Relaxed point defects in RbKSn2O3 (R-3m)

Each is one defect in a periodic cell, named by the atoms that it adds and removes. Nearby atoms may have rearranged, and its site needn't be the most stable one. Unless it was free, the lattice is the bulk crystal's, which may come from another functional.

In in place of one Sn atom (InK8O24Rb8Sn15, charge +1), loosely relaxed in r2SCAN:
56
Lattice="-6.0879 3.5149 9.7166 -6.0879 -3.5149 -9.7166 0 -7.0297 9.7166" pbc="T T T"
In -6.061 -3.416 -5.839
O -6.04 -1.784 -4.566
K -6.06 -3.486 -2.379
Sn -6.099 -6.998 -1.102
Sn -9.124 -1.771 -1.076
Sn -3.034 -1.778 -1.071
O -6.1 -5.269 -0.002
Rb -3.062 -5.269 0.005
O -7.626 -2.625 0.028
O -4.593 -2.624 -0.043
Rb -6.1 -0.007 0.038
O -1.55 -2.614 0.076
Sn -6.092 -3.51 1.049
K -3.088 -1.801 2.349
K -6.078 -6.943 2.377
K -9.122 -1.785 2.405
Sn -9.156 -5.259 3.809
Sn -3.068 -5.251 3.831
Sn -6.041 -0.016 3.859
O -1.659 -0.926 4.475
O -7.558 -6.217 4.637
O -10.633 -1.046 4.679
Rb -9.121 -8.777 4.842
O -7.619 -0.871 4.828
Rb -3.039 -8.774 4.865
O -10.612 -6.156 4.95
O -4.534 -6.175 4.921
Rb -6.072 -3.508 4.911
O -9.019 -3.58 4.964
O -3.069 -3.551 4.975
O -4.656 -0.924 5.063
Sn -2.943 -1.706 5.843
Sn -6.136 -6.95 5.916
Sn -9.144 -1.752 5.857
K -9.178 -5.279 7.271
K -3.056 -5.257 7.283
K -6.112 0.006 7.293
Sn -6.168 -3.596 8.755
O -6.108 -1.719 9.547
O -9.113 -6.999 9.627
O -3.073 -7.013 9.637
O -10.625 -4.358 9.61
O -1.53 -4.383 9.653
Rb -3.065 -1.765 9.674
O -4.584 0.91 9.693
Rb -6.112 3.494 9.681
O -4.568 -4.352 9.791
O -7.609 -4.344 10.023
Sn -3.009 -5.289 10.736
Sn -6.079 -0.038 10.731
Sn -9.246 -5.316 10.768
K -6.07 -3.523 12.205
O -7.581 -2.639 14.492
Rb -6.093 0.017 14.501
O -6.079 -5.262 14.577
Sn -6.111 -3.504 15.63

In in place of one Sn atom (InK8O24Rb8Sn15, atomic moments summing to 0.6 μB), loosely relaxed in r2SCAN:
56
Lattice="-6.0879 3.5149 9.7166 -6.0879 -3.5149 -9.7166 0 -7.0297 9.7166" pbc="T T T"
In -6.08 -3.456 -5.846
Rb -9.118 -1.77 -4.869
Rb -3.063 -1.776 -4.858
O -6.068 -1.789 -4.575
K -6.068 -3.524 -2.436
Sn -6.099 -6.995 -1.093
Sn -9.119 -1.753 -1.073
Sn -3.028 -1.765 -1.075
O -4.591 -2.62 -0.058
O -7.595 -7.913 -0.024
O -6.092 -5.27 0.022
Rb -3.05 -5.257 -0.003
O -10.671 -2.585 -0.016
O -7.624 -2.625 0.023
O -1.554 -2.591 0.092
Sn -6.085 -3.493 1.053
K -6.073 -6.981 2.39
K -3.066 -1.777 2.391
K -9.14 -1.748 2.418
Sn -9.169 -5.256 3.808
Sn -3.064 -5.266 3.809
Sn -6.042 -0.025 3.819
O -7.564 -6.227 4.61
O -1.657 -0.948 4.607
Rb -0.011 -3.496 4.817
O -10.627 -1.027 4.762
O -7.626 -0.89 4.777
O -10.613 -6.18 4.946
O -4.532 -6.213 4.879
Rb -6.085 -3.521 4.874
O -9.043 -3.598 5.009
O -3.094 -3.566 4.955
O -4.66 -0.912 5.04
Sn -6.144 -6.954 5.91
Sn -9.118 -1.752 5.893
Sn -3.001 -1.745 5.898
K -9.169 -5.274 7.295
K -3.059 -5.264 7.277
K -6.104 0.011 7.282
Sn -6.128 -3.542 8.698
O -3.079 -7.002 9.642
O -10.62 -4.366 9.606
O -6.104 -1.697 9.59
O -9.116 -6.998 9.666
Rb -6.096 -7.02 9.732
O -4.555 -4.337 9.749
Rb -3.049 -1.747 9.706
O -7.589 -4.35 9.9
Sn -3.03 -5.275 10.749
Sn -9.198 -5.273 10.769
Sn -6.079 -0.002 10.753
K -6.079 -3.529 12.171
O -7.568 -2.638 14.471
O -6.093 -5.273 14.553
Sn -6.12 -3.521 15.623
Rb -6.097 -3.509 19.395

In in place of one Sn atom (InK20O60Rb20Sn39, charge -1), relaxed in r2SCAN:
140
Lattice="-3.044 -5.2723 14.5748 9.1319 8.7872 9.7166 -15.2198 1.7574 4.8583" pbc="T T T"
Rb -0.001 0.001 0.01
Sn -6.099 0 3.799
In -0.002 -0.003 3.752
Rb -2.98 1.722 4.843
O -12.17 1.762 4.846
Rb -9.136 1.757 4.867
O -6.095 1.759 4.857
O -1.575 -0.908 4.965
O 0.002 1.818 4.952
Sn -6.081 3.51 5.914
Sn -0.004 3.558 5.94
K 0.002 -0.003 7.159
K -12.245 0.039 7.346
K -6.073 -0.004 7.279
K 3.031 5.268 7.284
Sn -9.124 1.758 8.657
Sn -3.047 1.76 8.652
Sn 6.085 7.027 8.669
Rb -9.129 -1.757 9.718
O -6.083 -1.76 9.719
Rb -3.039 -1.758 9.719
O -10.616 0.868 9.714
O -7.593 0.884 9.714
O -4.559 0.878 9.722
O -1.523 0.882 9.7
O 1.529 0.881 9.7
Rb -12.24 3.478 9.702
O -9.122 3.515 9.719
Rb -6.089 3.513 9.715
O -3.044 3.515 9.722
Rb 0.003 3.514 9.712
O 3.048 3.515 9.722
O -10.647 6.153 9.717
O -7.61 6.15 9.722
O -4.567 6.152 9.717
O -1.522 6.156 9.72
O 1.525 6.155 9.725
O 4.565 6.151 9.73
O -13.642 0.849 9.811
Sn 0.003 0.001 10.743
Sn -12.136 -0.019 10.801
Sn -6.083 0 10.772
Sn -9.139 5.267 10.774
Sn -3.044 5.274 10.771
Sn 3.045 5.272 10.781
K -9.144 1.748 12.137
K -3.036 1.75 12.143
K -6.085 -3.514 12.151
K -6.091 7.032 12.152
K -0.001 7.032 12.152
K 6.152 7.071 12.202
Sn -15.219 -1.765 13.51
Sn -9.129 -1.761 13.519
Sn -3.045 -1.753 13.526
Sn -12.167 3.518 13.511
Sn -6.084 3.507 13.517
Sn -0.005 3.517 13.523
Sn -3.046 8.783 13.527
O -13.699 -2.637 14.58
O -10.651 -2.638 14.576
O -7.607 -2.635 14.569
O -4.572 -2.63 14.567
O -1.513 -2.63 14.564
O -15.218 -0.006 14.56
Rb -12.173 -0.001 14.568
O -9.127 -0.002 14.574
Rb -6.087 -0.002 14.579
O -3.042 0.002 14.585
Rb -0.003 -0.004 14.563
O -10.652 2.635 14.578
O -7.608 2.635 14.573
O -4.563 2.632 14.573
O -1.523 2.632 14.575
O 1.517 2.634 14.571
Rb -9.129 5.273 14.578
O -6.087 5.266 14.561
Rb -3.05 5.274 14.585
O -0.008 5.273 14.578
Rb 3.04 5.274 14.577
O 6.058 5.251 14.563
O -7.611 7.899 14.569
O -4.569 7.898 14.57
O -1.529 7.906 14.587
O 1.504 7.914 14.577
O 4.531 7.897 14.564
Sn -6.085 -3.515 15.633
Sn -9.129 1.756 15.627
Sn -3.045 1.758 15.639
Sn 3.042 1.758 15.626
Sn -6.09 7.027 15.633
Sn -0.006 7.033 15.64
Sn 6.044 7.007 15.659
K -15.214 -1.753 17.002
K -9.117 -1.763 17.006
K -12.177 3.509 16.997
K -6.09 3.526 17.009
K -0.001 3.513 17.011
K -3.042 -1.835 17.062
Sn -12.171 -0.003 18.378
Sn -6.093 0.007 18.373
Sn 0.005 0 18.376
Sn -9.134 5.269 18.369
Sn -3.039 5.267 18.378
Sn 3.041 5.269 18.383
O -13.697 -0.878 19.42
O -10.653 -0.879 19.436
O -7.614 -0.873 19.435
O -4.572 -0.843 19.421
O -1.512 -0.84 19.437
O -12.181 1.756 19.433
Rb -9.132 1.756 19.433
O -6.1 1.769 19.432
Rb -3.045 1.76 19.436
O 0.018 1.762 19.433
Rb 3.044 1.754 19.443
O -10.66 4.38 19.423
O -7.615 4.393 19.43
O -4.565 4.392 19.433
O -1.516 4.381 19.435
O 1.526 4.391 19.448
O 4.565 4.389 19.433
O -3.013 7.007 19.433
Rb -6.087 7.106 19.421
Sn -15.222 -1.758 20.489
Sn -6.091 3.527 20.486
Sn 0.001 3.511 20.495
K -6.071 -0.004 21.849
K -9.131 5.286 21.847
K -12.186 -0.014 21.864
K -3.047 5.284 21.855
Sn -9.136 1.754 23.236
Sn -3.039 1.763 23.242
O -9.132 3.513 24.29
Rb -6.086 3.515 24.297
O -3.044 3.518 24.306
Rb 0.006 3.518 24.301
O 3.037 3.519 24.284
O -7.609 6.148 24.295
Sn -9.132 5.272 25.347
Sn -3.042 5.28 25.351
